Relaxed structures from a DFT study of interstitial C at the Si core of the basal 90° Shockley partial in SiC (P63mc)

They can include metastable forms and reference structures, such as a clean host or a free molecule. Learned potentials proposed many of the starting structures, and made any amorphous part.

The defect in the dipole's cell (C449Si448, charge +2), relaxed in r2SCAN:
897
Lattice="19.5527 -20.1928 -1.5565 17.7566 20.1928 1.5522 0 0 12.3107" pbc="T T T"
Si 8.976 -2.386 -0.185
C 8.892 -5.503 -0.065
C 17.568 -17.969 -0.021
Si 19.368 -17.343 -0.013
C 19.449 -15.451 -0.015
Si 15.938 -14.796 -0.016
Si 21.242 -14.824 -0.014
C 15.967 -12.909 -0.015
C 21.281 -12.921 -0.015
Si 14.205 -12.277 -0.019
Si 19.511 -12.288 -0.015
Si 24.853 -12.311 -0.022
C 14.204 -10.406 -0.018
C 19.521 -10.396 -0.013
C 24.867 -10.396 -0.016
Si 12.43 -9.79 -0.021
Si 17.743 -9.767 -0.014
Si 23.086 -9.754 -0.013
Si 28.435 -9.768 -0.021
C 12.413 -7.918 -0.023
C 17.723 -7.874 -0.011
C 23.083 -7.837 -0.008
C 28.446 -7.832 -0.019
Si 8.885 -7.351 -0.04
Si 14.173 -7.283 -0.014
Si 19.491 -7.242 -0.007
Si 24.866 -7.197 -0.008
Si 30.245 -7.227 -0.019
C 14.133 -5.407 -0.007
C 19.44 -5.35 -0.001
C 24.846 -5.269 -0.003
C 30.276 -5.309 -0.02
Si 10.647 -4.886 -0.02
Si 5.412 -4.811 -0.023
Si 15.877 -4.749 -0.002
Si 21.202 -4.707 0.001
Si 32.1 -4.71 -0.014
Si 26.636 -4.615 -0.001
C 10.655 -3.056 -0.007
C 5.493 -2.925 -0.02
C 15.777 -2.857 0.01
C 21.085 -2.811 0.009
C 32.185 -2.804 -0.015
C 26.622 -2.6 0.014
Si 13.99 -2.254 0.009
Si 3.794 -2.238 0.009
Si 19.258 -2.197 0.01
Si 24.648 -2.096 0.02
Si 30.417 -2.149 -0.011
C 13.787 -0.367 0.035
C 19.037 -0.312 0.023
C 35.995 -0.306 -0.004
C 24.239 -0.237 0.026
Si 17.228 0.312 0.026
C 4.056 -0.345 0.07
Si 5.935 0.243 0.122
Si 11.991 0.228 0.075
Si 27.114 0.602 0.613
Si 9.406 0.204 1.202
C 8.074 -3.027 1.362
C 8.966 2.095 1.413
C 20.229 -17.98 1.528
C 22.117 -15.465 1.526
C 16.804 -15.434 1.522
Si 23.919 -14.851 1.52
Si 18.586 -14.807 1.523
C 13.323 -12.884 1.522
C 18.622 -12.912 1.524
C 23.953 -12.938 1.519
Si 16.858 -12.28 1.522
Si 22.178 -12.295 1.523
C 11.549 -10.408 1.518
C 16.86 -10.398 1.524
C 22.192 -10.392 1.525
C 27.54 -10.409 1.518
Si 9.773 -9.802 1.515
Si 15.085 -9.776 1.522
Si 20.41 -9.762 1.527
Si 25.762 -9.758 1.523
C 9.766 -7.941 1.506
C 15.065 -7.894 1.524
C 20.396 -7.86 1.531
C 25.766 -7.829 1.528
Si 11.531 -7.323 1.522
Si 16.826 -7.257 1.529
Si 22.17 -7.225 1.532
Si 27.552 -7.195 1.522
C 6.259 -5.454 1.513
C 11.512 -5.464 1.528
C 16.776 -5.372 1.536
C 22.127 -5.325 1.537
C 27.563 -5.259 1.522
Si 8.032 -4.875 1.455
Si 13.244 -4.787 1.531
Si 18.529 -4.726 1.54
Si 23.897 -4.673 1.538
Si 29.397 -4.674 1.528
C 2.892 -2.87 1.539
C 13.17 -2.897 1.546
C 23.79 -2.772 1.542
C 29.469 -2.772 1.531
Si 6.375 -2.357 1.525
Si 11.398 -2.311 1.528
Si 21.934 -2.17 1.548
Si 33.127 -2.184 1.531
C 1.345 -0.317 1.547
C 33.333 -0.287 1.519
Si 35.156 0.335 1.531
Si 29.963 0.4 1.531
Si 25.01 0.569 1.52
C 3.351 2.194 1.549
C 30.082 2.282 1.539
Si 5.181 2.796 1.543
Si 10.751 2.756 1.517
Si 31.861 2.895 1.533
C 5.246 4.698 1.534
C 10.686 4.659 1.532
C 16.066 4.712 1.547
C 21.39 4.756 1.547
C 31.915 4.774 1.535
Si 7.055 5.306 1.507
Si 12.467 5.313 1.541
Si 17.833 5.357 1.547
Si 23.134 5.42 1.546
Si 28.423 5.463 1.532
C 7.076 7.23 1.525
C 12.443 7.224 1.541
C 17.797 7.251 1.544
C 23.116 7.292 1.539
C 28.425 7.321 1.532
Si 10.654 7.848 1.537
Si 16.011 7.868 1.543
Si 21.337 7.894 1.541
Si 26.649 7.922 1.531
C 10.659 9.77 1.539
C 16.008 9.763 1.542
C 21.328 9.769 1.54
C 26.644 9.778 1.528
Si 14.232 10.397 1.542
Si 19.557 10.398 1.541
Si 24.867 10.388 1.534
C 14.255 12.305 1.544
C 19.574 12.288 1.542
C 24.868 12.252 1.531
Si 16.045 12.926 1.544
Si 21.35 12.901 1.539
C 16.1 14.822 1.547
C 21.392 14.782 1.541
Si 17.898 15.448 1.547
C 18.416 -2.832 1.551
Si 16.61 -2.217 1.553
Si 27.685 -2.115 1.575
C 11.156 -0.422 1.595
C 16.392 -0.331 1.575
C 21.678 -0.288 1.563
Si 3.154 0.303 1.565
Si 14.568 0.284 1.593
Si 19.877 0.332 1.56
C 14.38 2.177 1.556
C 19.716 2.223 1.553
C 24.877 2.421 1.565
Si 16.149 2.822 1.554
Si 21.451 2.875 1.553
Si 26.621 3.041 1.572
C 26.654 4.87 1.555
C 18.006 17.346 1.554
Si 16.26 17.99 1.551
C 28.228 -0.266 1.743
C 6.746 -0.522 1.758
C 8.278 -0.527 2.472
Si 8.81 -2.357 2.906
Si 8.884 -7.337 3.041
C 8.881 -5.478 3.018
Si 10.62 -4.83 3.049
C 26.569 -2.704 3.022
Si 7.941 2.718 2.971
C 7.952 4.641 3.026
C 17.579 -17.964 3.061
Si 19.372 -17.339 3.066
C 19.452 -15.447 3.064
Si 15.956 -14.776 3.062
Si 21.242 -14.821 3.064
C 15.977 -12.896 3.063
C 21.282 -12.919 3.062
Si 14.211 -12.271 3.061
Si 19.512 -12.287 3.064
Si 24.855 -12.314 3.056
C 14.207 -10.403 3.061
C 19.521 -10.395 3.066
C 24.868 -10.398 3.061
Si 12.433 -9.792 3.058
Si 17.743 -9.766 3.065
Si 23.085 -9.758 3.065
Si 28.435 -9.766 3.058
C 12.42 -7.926 3.056
C 17.723 -7.874 3.068
C 23.079 -7.844 3.07
C 28.445 -7.831 3.063
Si 14.175 -7.284 3.062
Si 19.492 -7.242 3.071
Si 24.859 -7.204 3.069
Si 30.241 -7.217 3.071
C 14.136 -5.408 3.066
C 19.442 -5.35 3.077
C 24.834 -5.287 3.071
C 30.269 -5.293 3.079
Si 5.413 -4.816 3.063
Si 15.876 -4.747 3.075
Si 21.204 -4.706 3.08
Si 32.096 -4.703 3.071
Si 26.62 -4.638 3.052
C 5.498 -2.939 3.072
C 10.577 -2.937 3.058
C 15.773 -2.855 3.087
C 21.093 -2.809 3.091
C 32.182 -2.797 3.079
Si 3.788 -2.247 3.079
Si 13.98 -2.249 3.091
Si 19.267 -2.198 3.091
Si 24.668 -2.113 3.058
Si 30.413 -2.12 3.081
C 13.698 -0.367 3.147
C 3.971 -0.349 3.109
C 19.061 -0.313 3.103
C 36.009 -0.304 3.07
C 24.341 -0.23 3.071
C 30.756 -0.23 3.078
Si 5.767 0.241 3.146
Si 0.511 0.321 3.09
Si 17.248 0.312 3.104
Si 22.519 0.367 3.088
Si 32.556 0.37 3.078
C 6.066 2.132 3.067
C 11.661 2.119 3.089
C 17.069 2.204 3.092
C 22.337 2.254 3.097
C 32.709 2.256 3.07
C 27.524 2.381 3.099
Si 2.488 2.831 3.09
Si 13.45 2.781 3.094
Si 18.818 2.845 3.091
Si 34.492 2.872 3.072
Si 24.038 2.959 3.111
Si 29.293 3.005 3.069
C 13.375 4.68 3.083
C 18.738 4.731 3.086
C 24.018 4.82 3.098
C 29.295 4.848 3.069
Si 9.757 5.276 3.065
Si 15.154 5.334 3.086
Si 20.493 5.379 3.086
Si 31.072 5.44 3.073
Si 25.764 5.475 3.085
C 9.757 7.207 3.074
C 15.122 7.237 3.083
C 20.462 7.265 3.081
C 25.764 7.328 3.075
Si 7.978 7.859 3.067
Si 13.333 7.856 3.081
Si 18.68 7.88 3.082
Si 23.986 7.917 3.078
Si 29.311 7.927 3.071
C 13.334 9.763 3.081
C 18.673 9.766 3.08
C 23.982 9.777 3.075
Si 11.557 10.409 3.08
Si 16.9 10.397 3.081
Si 22.209 10.397 3.078
C 11.574 12.335 3.083
C 16.922 12.296 3.082
C 22.218 12.274 3.078
Si 13.374 12.941 3.083
Si 18.703 12.918 3.082
Si 23.992 12.872 3.07
C 13.419 14.845 3.086
C 18.758 14.808 3.084
Si 20.544 15.428 3.082
Si 15.232 15.461 3.086
C 15.333 17.363 3.09
Si 18.917 17.979 3.093
Si 11.819 0.219 3.191
Si 27.745 0.573 3.293
Si 8.34 0.213 4.294
C 8.06 -3.006 4.496
C 8.794 2.081 4.503
C 20.226 -17.978 4.607
Si 22.037 -17.359 4.61
C 22.116 -15.463 4.602
C 16.806 -15.433 4.601
Si 18.587 -14.807 4.604
Si 23.918 -14.85 4.596
C 13.324 -12.882 4.599
C 18.623 -12.912 4.604
C 23.952 -12.937 4.596
Si 16.858 -12.279 4.604
Si 22.178 -12.296 4.601
C 11.55 -10.409 4.597
C 16.86 -10.398 4.605
C 22.192 -10.393 4.604
C 27.54 -10.41 4.595
Si 9.774 -9.803 4.592
Si 15.085 -9.774 4.602
Si 20.41 -9.761 4.606
Si 25.761 -9.758 4.601
C 9.767 -7.943 4.58
C 15.064 -7.892 4.603
C 20.397 -7.858 4.609
C 25.764 -7.83 4.606
Si 11.53 -7.321 4.587
Si 16.826 -7.257 4.608
Si 22.172 -7.223 4.61
Si 27.548 -7.19 4.602
C 6.26 -5.46 4.595
C 11.51 -5.458 4.582
C 16.776 -5.372 4.613
C 22.133 -5.321 4.616
C 27.541 -5.251 4.603
Si 8.023 -4.866 4.555
Si 13.25 -4.799 4.605
Si 18.529 -4.727 4.617
Si 23.908 -4.667 4.616
Si 29.347 -4.621 4.603
C 2.894 -2.865 4.62
C 13.184 -2.919 4.618
C 18.416 -2.834 4.626
C 23.825 -2.753 4.626
C 29.342 -2.626 4.603
Si 11.416 -2.365 4.628
Si 6.379 -2.298 4.608
Si 16.612 -2.218 4.626
Si 21.959 -2.172 4.629
Si 33.149 -2.18 4.605
Si 27.381 -2.109 4.6
C 1.357 -0.316 4.641
C 16.406 -0.333 4.636
C 21.736 -0.288 4.646
C 26.816 -0.273 4.587
C 33.389 -0.286 4.6
Si 14.593 0.286 4.647
Si 19.903 0.332 4.641
Si 35.181 0.337 4.611
Si 25.095 0.415 4.639
Si 30.023 0.57 4.608
C 3.364 2.189 4.633
C 14.396 2.179 4.628
C 19.718 2.221 4.633
C 24.953 2.304 4.626
C 30.157 2.411 4.604
Si 10.681 2.683 4.601
Si 5.201 2.782 4.627
Si 16.157 2.824 4.629
Si 21.452 2.871 4.634
Si 26.649 3.019 4.614
Si 31.914 2.951 4.608
C 10.653 4.618 4.611
C 5.253 4.688 4.614
C 16.07 4.713 4.624
C 21.388 4.754 4.627
C 31.944 4.815 4.611
C 26.655 4.859 4.612
Si 7.062 5.293 4.587
Si 12.45 5.293 4.618
Si 17.835 5.358 4.624
Si 23.128 5.429 4.627
Si 28.423 5.468 4.61
C 7.079 7.222 4.602
C 12.435 7.213 4.618
C 17.799 7.252 4.621
C 23.111 7.298 4.62
C 28.424 7.325 4.611
Si 10.652 7.849 4.613
Si 16.013 7.869 4.62
Si 21.334 7.897 4.62
Si 26.648 7.93 4.611
C 10.658 9.77 4.616
C 16.009 9.763 4.62
C 21.327 9.771 4.617
C 26.644 9.783 4.607
Si 14.232 10.398 4.619
Si 19.556 10.399 4.619
Si 24.867 10.393 4.612
C 14.256 12.306 4.62
C 19.573 12.288 4.62
C 24.868 12.259 4.608
Si 16.046 12.926 4.621
Si 21.348 12.901 4.618
C 16.102 14.822 4.622
C 21.391 14.781 4.619
Si 17.9 15.449 4.624
C 18.01 17.348 4.63
Si 16.265 17.992 4.628
C 6.594 -0.402 4.688
Si 3.181 0.299 4.667
C 11.025 -0.535 4.838
C 9.484 -0.555 5.514
Si 27.801 0.585 5.847
Si 8.976 -2.386 5.971
C 17.572 -17.968 6.144
Si 19.369 -17.342 6.148
C 19.45 -15.45 6.144
Si 15.94 -14.795 6.139
Si 21.242 -14.824 6.144
C 15.968 -12.908 6.14
C 21.282 -12.921 6.142
Si 14.206 -12.275 6.141
Si 19.511 -12.288 6.143
Si 24.853 -12.312 6.134
C 14.204 -10.404 6.141
C 19.521 -10.396 6.144
C 24.866 -10.397 6.14
Si 12.43 -9.789 6.137
Si 17.743 -9.767 6.145
Si 23.084 -9.757 6.143
Si 28.435 -9.767 6.135
C 12.413 -7.918 6.134
C 17.723 -7.874 6.147
C 23.079 -7.844 6.148
C 28.446 -7.832 6.138
Si 8.885 -7.35 6.117
Si 14.173 -7.283 6.143
Si 19.492 -7.242 6.149
Si 24.859 -7.204 6.146
Si 30.241 -7.218 6.132
C 8.892 -5.503 6.091
C 14.133 -5.407 6.148
C 30.27 -5.293 6.127
Si 10.647 -4.886 6.136
Si 5.412 -4.811 6.133
Si 32.098 -4.704 6.137
C 10.655 -3.056 6.148
C 5.493 -2.925 6.136
C 32.187 -2.799 6.131
Si 30.42 -2.119 6.122
C 30.791 -0.233 6.11
Si 32.575 0.368 6.13
C 11.687 2.12 6.144
C 32.715 2.257 6.146
C 27.533 2.383 6.113
Si 7.952 2.722 6.091
Si 29.295 3.01 6.142
C 7.956 4.645 6.125
Si 9.757 5.28 6.145
Si 31.074 5.442 6.15
Si 25.77 5.467 6.148
C 25.766 7.323 6.149
Si 7.978 7.859 6.144
Si 23.993 12.87 6.15
C 19.441 -5.351 6.154
C 24.835 -5.288 6.154
Si 15.876 -4.75 6.153
Si 21.204 -4.707 6.155
Si 26.623 -4.64 6.157
C 15.776 -2.859 6.164
C 21.093 -2.811 6.163
C 26.574 -2.708 6.18
Si 13.989 -2.255 6.164
Si 3.794 -2.237 6.165
Si 19.266 -2.199 6.165
Si 24.682 -2.117 6.191
C 13.785 -0.368 6.189
C 4.055 -0.345 6.226
C 19.056 -0.314 6.173
C 36.005 -0.304 6.156
C 24.405 -0.23 6.24
Si 11.99 0.228 6.229
Si 0.501 0.323 6.17
Si 17.237 0.311 6.178
Si 22.552 0.366 6.198
C 6.097 2.141 6.183
C 17.065 2.203 6.171
C 22.351 2.25 6.169
Si 13.462 2.793 6.157
Si 18.817 2.844 6.17
Si 24.06 2.938 6.158
Si 34.495 2.873 6.154
C 13.38 4.686 6.158
C 18.737 4.73 6.164
C 24.026 4.805 6.153
C 29.298 4.852 6.15
Si 15.157 5.337 6.16
Si 20.492 5.378 6.164
C 9.758 7.209 6.151
C 15.123 7.239 6.159
C 20.461 7.265 6.16
Si 13.333 7.855 6.156
Si 18.68 7.88 6.16
Si 23.988 7.916 6.155
Si 29.311 7.926 6.151
C 13.335 9.762 6.156
C 18.673 9.766 6.159
C 23.983 9.777 6.152
Si 11.558 10.406 6.155
Si 16.9 10.397 6.159
Si 22.21 10.396 6.155
C 11.579 12.327 6.157
C 16.922 12.296 6.16
C 22.218 12.273 6.155
Si 13.376 12.94 6.159
Si 18.704 12.918 6.159
C 13.425 14.843 6.16
C 18.758 14.809 6.162
Si 20.544 15.431 6.161
Si 15.236 15.46 6.162
C 15.346 17.359 6.165
Si 18.919 17.98 6.173
Si 5.934 0.244 6.278
C 28.241 -0.256 7.387
Si 9.406 0.204 7.358
C 8.074 -3.027 7.518
Si 8.032 -4.875 7.611
Si 27.691 -2.105 7.611
Si 29.982 0.4 7.637
C 8.966 2.095 7.569
C 20.228 -17.982 7.688
C 22.116 -15.466 7.684
C 16.793 -15.442 7.679
Si 23.919 -14.852 7.676
Si 18.578 -14.812 7.681
C 13.319 -12.899 7.676
C 18.618 -12.916 7.681
C 23.952 -12.938 7.675
Si 16.853 -12.287 7.681
Si 22.178 -12.296 7.68
C 11.549 -10.414 7.676
C 16.859 -10.403 7.682
C 22.192 -10.393 7.683
C 27.541 -10.409 7.674
Si 9.774 -9.806 7.672
Si 15.085 -9.778 7.68
Si 20.41 -9.762 7.684
Si 25.762 -9.758 7.679
C 9.767 -7.944 7.662
C 15.065 -7.896 7.681
C 20.396 -7.86 7.687
C 25.766 -7.829 7.684
Si 11.531 -7.324 7.678
Si 16.826 -7.258 7.686
Si 22.171 -7.225 7.687
Si 27.553 -7.196 7.681
C 6.259 -5.455 7.669
C 11.511 -5.465 7.684
C 16.776 -5.372 7.691
C 22.127 -5.326 7.694
C 27.565 -5.264 7.683
Si 13.244 -4.788 7.687
Si 18.529 -4.727 7.694
Si 23.898 -4.674 7.692
Si 29.397 -4.673 7.678
C 2.892 -2.871 7.696
C 13.17 -2.898 7.701
C 18.416 -2.833 7.702
C 23.795 -2.773 7.707
C 29.473 -2.77 7.672
Si 6.375 -2.357 7.681
Si 11.397 -2.311 7.683
Si 16.609 -2.218 7.705
Si 21.942 -2.174 7.706
Si 33.135 -2.184 7.679
C 1.345 -0.317 7.707
C 16.392 -0.332 7.724
C 21.702 -0.291 7.714
C 33.356 -0.288 7.688
Si 3.154 0.303 7.723
Si 14.567 0.284 7.745
Si 19.889 0.331 7.709
Si 35.166 0.334 7.696
C 3.351 2.195 7.706
C 14.38 2.177 7.71
C 19.722 2.222 7.707
C 30.088 2.286 7.667
C 24.918 2.377 7.705
Si 5.181 2.797 7.699
Si 10.751 2.755 7.672
Si 16.148 2.822 7.708
Si 21.458 2.872 7.707
Si 31.866 2.897 7.681
Si 26.649 3.019 7.662
C 5.246 4.698 7.69
C 10.686 4.659 7.687
C 16.065 4.712 7.701
C 21.392 4.753 7.702
C 31.919 4.777 7.686
C 26.661 4.856 7.674
Si 7.055 5.306 7.663
Si 12.467 5.313 7.696
Si 17.832 5.357 7.702
Si 23.138 5.414 7.697
Si 28.425 5.464 7.689
C 7.077 7.23 7.68
C 12.443 7.224 7.696
C 17.797 7.251 7.699
C 23.117 7.287 7.694
C 28.425 7.321 7.69
Si 10.654 7.848 7.691
Si 16.011 7.868 7.698
Si 21.338 7.893 7.697
Si 26.65 7.921 7.69
C 10.659 9.769 7.693
C 16.008 9.763 7.698
C 21.329 9.768 7.695
C 26.644 9.777 7.686
Si 14.232 10.397 7.696
Si 19.558 10.398 7.697
Si 24.868 10.388 7.69
C 14.256 12.305 7.697
C 19.574 12.287 7.698
C 24.868 12.253 7.687
Si 16.046 12.925 7.699
Si 21.35 12.901 7.695
C 16.102 14.821 7.701
C 21.392 14.782 7.696
Si 17.899 15.448 7.702
C 18.01 17.345 7.709
Si 16.266 17.991 7.706
C 11.155 -0.422 7.75
Si 25.1 0.53 7.837
C 6.746 -0.522 7.914
C 8.278 -0.527 8.627
Si 27.301 0.545 8.721
Si 8.81 -2.357 9.061
Si 7.941 2.718 9.127
C 17.561 -17.971 9.217
Si 19.362 -17.344 9.222
C 19.445 -15.452 9.22
Si 15.93 -14.803 9.217
Si 21.238 -14.823 9.22
C 15.965 -12.915 9.218
C 21.279 -12.921 9.219
Si 14.203 -12.284 9.217
Si 19.509 -12.29 9.22
Si 24.855 -12.314 9.212
C 14.205 -10.412 9.217
C 19.521 -10.397 9.222
C 24.869 -10.397 9.217
Si 12.433 -9.796 9.214
Si 17.742 -9.769 9.221
Si 23.087 -9.756 9.221
Si 28.435 -9.768 9.215
C 12.42 -7.929 9.212
C 17.723 -7.876 9.224
C 23.083 -7.839 9.225
C 28.447 -7.833 9.22
Si 8.885 -7.338 9.197
Si 14.175 -7.284 9.217
Si 19.491 -7.242 9.226
Si 24.865 -7.198 9.223
Si 30.245 -7.227 9.221
C 8.881 -5.48 9.173
C 14.136 -5.408 9.221
C 19.44 -5.351 9.232
C 24.845 -5.271 9.227
C 30.277 -5.309 9.225
Si 5.412 -4.817 9.218
Si 10.62 -4.831 9.204
Si 15.875 -4.747 9.23
Si 21.202 -4.708 9.234
Si 32.102 -4.711 9.221
Si 26.634 -4.615 9.201
C 5.498 -2.94 9.227
C 10.577 -2.937 9.213
C 15.773 -2.854 9.241
C 21.087 -2.812 9.242
C 32.191 -2.807 9.223
C 26.615 -2.619 9.176
Si 3.788 -2.247 9.235
Si 13.98 -2.248 9.245
Si 19.261 -2.198 9.242
Si 24.659 -2.11 9.234
Si 30.428 -2.146 9.206
C 19.048 -0.313 9.244
C 30.697 -0.256 9.207
C 36.005 -0.306 9.237
Si 32.515 0.355 9.222
C 6.067 2.131 9.222
C 11.66 2.119 9.244
C 17.067 2.204 9.244
C 32.678 2.241 9.227
C 27.5 2.356 9.168
Si 2.487 2.83 9.248
Si 13.45 2.781 9.249
Si 18.816 2.846 9.243
Si 24.053 2.947 9.249
Si 29.251 2.947 9.201
Si 34.471 2.864 9.232
C 7.952 4.641 9.181
C 13.375 4.68 9.238
C 18.738 4.731 9.24
C 24.025 4.806 9.244
C 29.288 4.81 9.219
Si 9.757 5.276 9.22
Si 15.154 5.334 9.24
Si 20.493 5.379 9.238
Si 25.78 5.439 9.232
Si 31.057 5.419 9.225
C 9.757 7.206 9.229
C 15.122 7.237 9.238
C 20.461 7.265 9.235
C 25.771 7.302 9.23
Si 7.978 7.859 9.223
Si 13.333 7.856 9.236
Si 18.68 7.88 9.237
Si 23.992 7.907 9.232
Si 29.31 7.918 9.23
C 13.334 9.763 9.236
C 18.673 9.766 9.236
C 23.985 9.77 9.229
Si 11.557 10.409 9.232
Si 16.9 10.397 9.236
Si 22.212 10.393 9.233
C 11.575 12.335 9.232
C 16.922 12.296 9.237
C 22.219 12.271 9.233
Si 13.374 12.941 9.235
Si 18.703 12.917 9.237
Si 23.993 12.871 9.226
C 13.421 14.844 9.235
C 18.758 14.807 9.24
Si 20.544 15.428 9.238
Si 15.234 15.46 9.239
C 15.338 17.361 9.242
Si 18.917 17.979 9.249
C 13.699 -0.367 9.301
C 3.972 -0.349 9.266
C 24.275 -0.253 9.294
Si 5.767 0.241 9.302
Si 11.819 0.219 9.346
Si 0.509 0.32 9.251
Si 17.242 0.312 9.251
Si 22.484 0.359 9.269
C 22.344 2.25 9.25
C 27.97 -0.102 10.364
Si 8.341 0.213 10.449
Si 9.774 -9.807 10.745
C 9.768 -7.946 10.734
Si 11.53 -7.322 10.741
C 11.51 -5.459 10.737
Si 8.023 -4.867 10.71
C 8.06 -3.006 10.651
Si 27.569 -2.169 10.725
Si 29.846 0.414 10.713
C 8.795 2.081 10.658
Si 7.062 5.292 10.742
C 20.223 -17.98 10.759
Si 22.035 -17.36 10.764
C 22.115 -15.464 10.757
C 16.792 -15.443 10.755
Si 23.918 -14.85 10.75
Si 18.578 -14.813 10.758
C 13.317 -12.902 10.755
C 18.618 -12.917 10.758
C 23.952 -12.937 10.751
Si 16.852 -12.287 10.757
Si 22.178 -12.295 10.756
C 11.549 -10.415 10.751
C 16.858 -10.403 10.758
C 22.193 -10.391 10.759
C 27.54 -10.41 10.751
Si 15.084 -9.777 10.755
Si 20.41 -9.761 10.76
Si 25.762 -9.757 10.756
C 15.064 -7.894 10.758
C 20.398 -7.858 10.764
C 25.766 -7.825 10.761
Si 16.825 -7.257 10.762
Si 22.173 -7.222 10.765
Si 27.548 -7.189 10.757
C 6.26 -5.462 10.75
C 16.775 -5.372 10.768
C 22.133 -5.321 10.771
C 27.55 -5.233 10.757
Si 13.25 -4.798 10.76
Si 18.527 -4.727 10.772
Si 23.906 -4.667 10.771
Si 29.377 -4.662 10.757
C 2.894 -2.865 10.776
C 13.185 -2.919 10.773
C 18.414 -2.833 10.78
C 23.814 -2.764 10.782
C 29.418 -2.708 10.754
Si 11.417 -2.364 10.783
Si 6.379 -2.298 10.763
Si 16.61 -2.217 10.781
Si 21.936 -2.17 10.782
Si 33.137 -2.187 10.76
C 6.595 -0.402 10.843
C 1.358 -0.318 10.798
C 16.404 -0.331 10.789
C 21.655 -0.292 10.792
C 33.34 -0.292 10.759
Si 3.181 0.298 10.823
Si 14.592 0.286 10.802
Si 19.863 0.331 10.789
Si 35.153 0.333 10.769
Si 25.031 0.442 10.828
C 3.365 2.188 10.789
C 14.395 2.179 10.783
C 19.711 2.223 10.784
C 24.931 2.312 10.789
C 30.037 2.282 10.758
Si 10.682 2.683 10.756
Si 5.202 2.782 10.783
Si 16.156 2.825 10.783
Si 21.446 2.875 10.783
Si 26.662 2.934 10.768
Si 31.834 2.887 10.763
C 10.653 4.618 10.766
C 5.254 4.687 10.77
C 16.07 4.713 10.778
C 21.388 4.756 10.778
C 26.665 4.8 10.768
C 31.905 4.766 10.766
Si 12.45 5.293 10.773
Si 17.835 5.358 10.778
Si 23.13 5.427 10.774
Si 28.423 5.432 10.765
C 7.079 7.222 10.758
C 12.435 7.213 10.773
C 17.799 7.252 10.776
C 23.112 7.294 10.77
C 28.424 7.301 10.766
Si 10.652 7.849 10.768
Si 16.013 7.868 10.776
Si 21.335 7.896 10.774
Si 26.652 7.914 10.765
C 10.659 9.77 10.77
C 16.009 9.763 10.775
C 21.328 9.769 10.772
C 26.645 9.771 10.762
Si 14.232 10.398 10.774
Si 19.557 10.398 10.774
Si 24.87 10.387 10.766
C 14.256 12.306 10.774
C 19.573 12.287 10.775
C 24.87 12.255 10.763
Si 16.046 12.926 10.776
Si 21.349 12.899 10.773
C 16.101 14.822 10.778
C 21.391 14.779 10.775
Si 17.899 15.449 10.779
C 18.009 17.347 10.786
Si 16.263 17.99 10.784
C 11.026 -0.535 10.994
C 26.879 -0.011 11.212
C 9.485 -0.555 11.669
Si 7.952 2.722 12.246
C 30.654 -0.257 12.263
Si 0.496 0.322 12.322
Si 22.464 0.363 12.326
Si 32.499 0.356 12.284
C 6.098 2.141 12.338
C 11.688 2.12 12.3
C 17.062 2.204 12.326
C 32.674 2.24 12.299
C 22.333 2.254 12.32
Si 13.462 2.793 12.313
Si 18.813 2.845 12.325
Si 29.239 2.933 12.321
Si 34.469 2.862 12.305
Si 24.037 2.961 12.318
C 7.956 4.645 12.28
C 13.38 4.686 12.313
C 18.737 4.731 12.319
C 24.02 4.816 12.306
C 29.281 4.8 12.31
Si 9.758 5.28 12.3
Si 15.157 5.337 12.315
Si 20.492 5.38 12.318
Si 25.777 5.444 12.303
Si 31.053 5.414 12.307
C 9.758 7.209 12.306
C 15.124 7.238 12.314
C 20.461 7.265 12.314
C 25.77 7.306 12.303
Si 7.978 7.859 12.3
Si 13.334 7.854 12.311
Si 18.68 7.88 12.315
Si 23.991 7.908 12.308
Si 29.309 7.917 12.303
C 13.336 9.761 12.311
C 18.672 9.766 12.314
C 23.985 9.771 12.306
Si 11.559 10.404 12.311
Si 16.899 10.397 12.314
Si 22.211 10.393 12.31
C 11.58 12.324 12.313
C 16.921 12.296 12.315
C 22.219 12.271 12.31
Si 13.376 12.937 12.314
Si 18.703 12.918 12.315
Si 23.993 12.868 12.304
C 13.425 14.84 12.316
C 18.757 14.809 12.317
Si 20.544 15.431 12.316
Si 15.235 15.459 12.318
C 15.338 17.36 12.321
Si 18.918 17.979 12.329
C 27.475 2.357 12.38
